Relaxed structures from a DFT study of a free-standing 3.1 nm thick (111) film of Cu (Fm-3m); 15 atomic layers, with 9 F atoms/nm² adsorbed in an ordered layer on the top face

They can include metastable forms, forms that only their symmetry keeps from distorting, and reference structures, such as a clean host or a free molecule. Many lattices were held, and may come from another functional.

A film (30 Cu and 1 F atoms), relaxed in PBEsol:
31
Lattice="3.7926 2.1896 0 -1.2642 2.1896 0 0 0 43.9" pbc="T T F"
Cu 0.016 1.477 7.577
Cu 2.543 1.477 7.576
Cu 1.282 0.748 9.612
Cu 2.546 2.938 9.611
Cu 0.013 0.015 11.665
Cu 1.278 2.205 11.665
Cu 0.012 1.475 13.725
Cu 2.54 1.475 13.725
Cu 1.275 0.745 15.787
Cu 2.538 2.934 15.786
Cu 0.001 0.011 17.847
Cu 1.265 2.201 17.848
Cu -0.011 1.466 19.908
Cu 2.518 1.467 19.909
Cu 1.248 0.736 21.967
Cu 2.512 2.926 21.969
Cu 1.234 2.19 24.031
Cu 3.764 2.19 24.031
Cu -0.046 1.451 26.091
Cu 2.484 1.452 26.091
Cu 1.194 0.707 28.151
Cu 2.459 2.897 28.156
Cu 1.171 2.15 30.214
Cu 3.705 2.154 30.216
Cu -0.113 1.402 32.285
Cu 2.418 1.404 32.266
Cu 1.147 0.667 34.324
Cu 2.393 2.846 34.34
Cu 3.64 2.106 36.33
Cu 1.168 2.141 36.396
F 0.986 0.602 37.764

A film (30 Cu and 1 F atoms), relaxed in PBEsol:
31
Lattice="3.7926 2.1896 0 -1.2642 2.1896 0 0 0 43.9" pbc="T T F"
Cu 0.015 1.476 7.573
Cu 2.542 1.475 7.574
Cu 1.281 0.746 9.609
Cu 2.545 2.937 9.609
Cu 0.012 0.014 11.662
Cu 1.276 2.204 11.662
Cu 0.01 1.473 13.721
Cu 2.539 1.473 13.721
Cu 1.273 0.744 15.782
Cu 2.537 2.933 15.782
Cu 0.001 0.01 17.842
Cu 1.265 2.2 17.843
Cu -0.006 1.468 19.903
Cu 2.523 1.468 19.903
Cu 1.261 0.741 21.963
Cu 2.525 2.931 21.963
Cu -0.003 0.013 24.024
Cu 1.26 2.202 24.025
Cu 0 1.474 26.084
Cu 2.53 1.475 26.085
Cu 1.274 0.742 28.143
Cu 2.536 2.931 28.148
Cu -1.236 2.198 30.203
Cu 1.289 2.196 30.211
Cu 0.037 1.452 32.265
Cu 1.311 3.648 32.268
Cu 0.057 2.903 34.297
Cu 2.594 2.908 34.354
Cu 1.365 2.191 36.308
Cu -1.229 2.154 36.399
F 0.209 1.526 37.742

A film (30 Cu and 1 F atoms), relaxed in PBEsol:
31
Lattice="3.7926 2.1896 0 -1.2642 2.1896 0 0 0 43.9" pbc="T T F"
Cu 0.01 1.467 7.579
Cu 2.538 1.466 7.578
Cu 1.275 0.74 9.613
Cu 2.539 2.93 9.613
Cu 0.004 0.01 11.665
Cu 1.269 2.201 11.666
Cu 0.003 1.473 13.722
Cu 2.532 1.473 13.722
Cu 1.273 0.748 15.78
Cu 2.536 2.937 15.779
Cu 0.006 0.016 17.837
Cu 1.269 2.205 17.837
Cu -0.005 1.47 19.894
Cu 2.524 1.47 19.894
Cu 1.255 0.74 21.949
Cu 2.519 2.929 21.951
Cu 1.251 2.197 24.01
Cu 3.78 2.197 24.009
Cu -0.014 1.464 26.066
Cu 2.515 1.465 26.066
Cu 1.245 0.73 28.122
Cu 2.509 2.92 28.129
Cu 1.24 2.196 30.183
Cu 3.775 2.199 30.186
Cu 2.5 1.483 32.233
Cu -0.031 1.482 32.252
Cu 1.238 0.778 34.29
Cu 2.485 2.959 34.308
Cu 3.735 2.235 36.3
Cu 1.263 2.269 36.364
F 1.094 0.717 37.732

A film (30 Cu and 1 F atoms), relaxed in PBEsol:
31
Lattice="3.7926 2.1896 0 -1.2642 2.1896 0 0 0 43.9" pbc="T T F"
Cu 0.011 1.476 7.57
Cu 2.541 1.477 7.568
Cu 1.279 0.748 9.604
Cu 2.542 2.937 9.605
Cu 0.01 0.015 11.658
Cu 1.274 2.205 11.658
Cu 0.009 1.475 13.717
Cu 2.537 1.475 13.717
Cu 1.272 0.744 15.778
Cu 2.537 2.934 15.777
Cu 0 0.01 17.837
Cu 1.264 2.199 17.836
Cu -0.007 1.465 19.897
Cu 2.521 1.465 19.897
Cu 1.257 0.736 21.956
Cu 2.522 2.925 21.955
Cu 1.255 2.194 24.016
Cu 3.783 2.194 24.017
Cu -0.008 1.465 26.076
Cu 2.518 1.464 26.076
Cu 1.257 0.736 28.14
Cu 2.522 2.926 28.135
Cu 0 0.01 30.201
Cu 1.268 2.202 30.194
Cu 0.01 1.475 32.257
Cu 2.527 1.469 32.256
Cu 1.278 0.747 34.346
Cu 2.533 2.932 34.287
Cu 0.04 0.033 36.298
Cu 1.238 2.185 36.393
F 2.679 1.557 37.734

A film (30 Cu and 1 F atoms), relaxed in r2SCAN:
31
Lattice="3.7926 2.1896 0 -1.2642 2.1896 0 0 0 43.9" pbc="T T F"
Cu -0.002 1.468 7.499
Cu 2.525 1.468 7.499
Cu 1.262 0.739 9.55
Cu 2.527 2.928 9.549
Cu -0.001 0.009 11.613
Cu 1.263 2.199 11.614
Cu -0.002 1.468 13.68
Cu 2.527 1.469 13.681
Cu 1.263 0.739 15.747
Cu 2.527 2.929 15.747
Cu -0.003 0.008 17.817
Cu 1.261 2.198 17.817
Cu -0.002 1.468 19.888
Cu 2.526 1.468 19.889
Cu 1.262 0.738 21.962
Cu 2.527 2.929 21.962
Cu 0 0.009 24.033
Cu 1.265 2.2 24.028
Cu 0 1.469 26.096
Cu 2.525 1.468 26.097
Cu 1.264 0.739 28.163
Cu 2.529 2.93 28.157
Cu 0 0.01 30.227
Cu 1.267 2.201 30.222
Cu 0.008 1.474 32.292
Cu 2.527 1.469 32.293
Cu 2.54 2.936 34.334
Cu 1.284 0.751 34.396
Cu 0.061 0.045 36.358
Cu 1.251 2.192 36.456
F 2.698 1.567 37.787

A film (30 Cu and 1 F atoms), relaxed in PBEsol:
31
Lattice="3.7926 2.1896 0 -1.2642 2.1896 0 0 0 43.9" pbc="T T F"
Cu 0.01 1.468 7.578
Cu 2.537 1.468 7.578
Cu 1.275 0.739 9.614
Cu 2.54 2.929 9.613
Cu 0.005 0.006 11.665
Cu 1.271 2.197 11.665
Cu 0.008 1.467 13.721
Cu 2.536 1.467 13.722
Cu 1.276 0.74 15.778
Cu 2.54 2.929 15.778
Cu 0.007 0.007 17.834
Cu 1.271 2.197 17.835
Cu -0.002 1.462 19.889
Cu 2.527 1.462 19.89
Cu 1.26 0.731 21.943
Cu 2.524 2.92 21.945
Cu 1.255 2.187 24.003
Cu 3.784 2.188 24.001
Cu -0.01 1.457 26.058
Cu 2.52 1.458 26.058
Cu 1.253 0.726 28.114
Cu 2.517 2.916 28.12
Cu -0.001 0.003 30.176
Cu 1.258 2.189 30.175
Cu 0.003 1.464 32.243
Cu 2.534 1.466 32.224
Cu 1.285 0.745 34.282
Cu 2.533 2.925 34.3
Cu 3.789 2.191 36.294
Cu 1.317 2.223 36.355
F 1.151 0.668 37.725

A film (30 Cu and 1 F atoms), relaxed in r2SCAN:
31
Lattice="3.7926 2.1896 0 -1.2642 2.1896 0 0 0 43.9" pbc="T T F"
Cu -0.001 1.462 7.5
Cu 2.527 1.462 7.5
Cu 1.264 0.733 9.549
Cu 2.528 2.922 9.55
Cu 0 0.003 11.611
Cu 1.264 2.192 11.611
Cu -0.001 1.462 13.678
Cu 2.528 1.463 13.677
Cu 1.266 0.734 15.742
Cu 2.53 2.924 15.741
Cu 0 0.003 17.805
Cu 1.265 2.193 17.805
Cu 0 1.463 19.869
Cu 2.529 1.463 19.869
Cu 1.265 0.733 21.94
Cu 2.528 2.923 21.941
Cu 0.003 0.005 24.008
Cu 1.266 2.194 24.012
Cu 0 1.463 26.082
Cu 2.531 1.464 26.082
Cu 1.268 0.735 28.145
Cu 2.531 2.924 28.152
Cu 0.007 0.007 30.215
Cu 1.266 2.194 30.214
Cu 0.004 1.465 32.291
Cu 2.536 1.467 32.276
Cu 1.283 0.744 34.344
Cu 2.531 2.924 34.364
Cu 1.325 2.228 36.44
Cu 3.787 2.19 36.367
F 1.15 0.667 37.795
